CrVF6Cl2 (Fm-3m)

CrVF6Cl2 was modelled from MoVF6Cl2 (Fm-3m; itself a randomly generated crystal) by replacing Mo by Cr.

The geometry is from PBE (GPAW, 600 eV cutoff) under symmetry constraints. Values from the machine-learned potential PET-OMat-S follow a separate relaxation.

Computing times, on virtual CPUs of a shared server
Method | k-points | One run
PBE (GPAW) | 7×7×7 | 3 min on 6 CPUs
LAK (VASP) | 7×7×7 | not given
PET-OMat-S | n/a | under 1 s on 1 CPU
One run is the wall time to compute the 10-atom cell from scratch, at fixed geometry with those k-points, plus any analysis of its bands, orbitals and charges, which differs between methods.

The density of states is a broadened average over interpolated bands, and can be 20% or more from the value at the Fermi level itself. PBE often misses the gap of magnetic compounds like this one. The spins were started parallel, and another order may lie lower.

The crystal is cubic (Fm-3m). Its primitive cell in POSCAR format:
CrVF6Cl2
1.0
0 4.0112 4.0112
4.0112 0 4.0112
4.0112 4.0112 0
F Cl V Cr
6 2 1 1
Direct
0.7583 0.2417 0.2417
0.7583 0.7583 0.2417
0.2417 0.7583 0.2417
0.7583 0.2417 0.7583
0.2417 0.7583 0.7583
0.2417 0.2417 0.7583
0.25 0.25 0.25
0.75 0.75 0.75
0 0 0
0.5 0.5 0.5

Property | PBE | PET-OMat-S
Formation energy (eV/atom) | −1.702 | n/a
Spin moment per atom (μB) | 0.30 | n/a
Volume per atom (Å³) | 12.91 | 13.24
Bulk modulus (GPa) | n/a | 102
Density of states at E_F (states/eV per atom) | 1.20 | n/a

It has no band gap in PBE, and the states at the Fermi level are mainly V d and Cl p.

At 0 K, PET-OMat-S finds no imaginary vibration in a supercell of 80 atoms.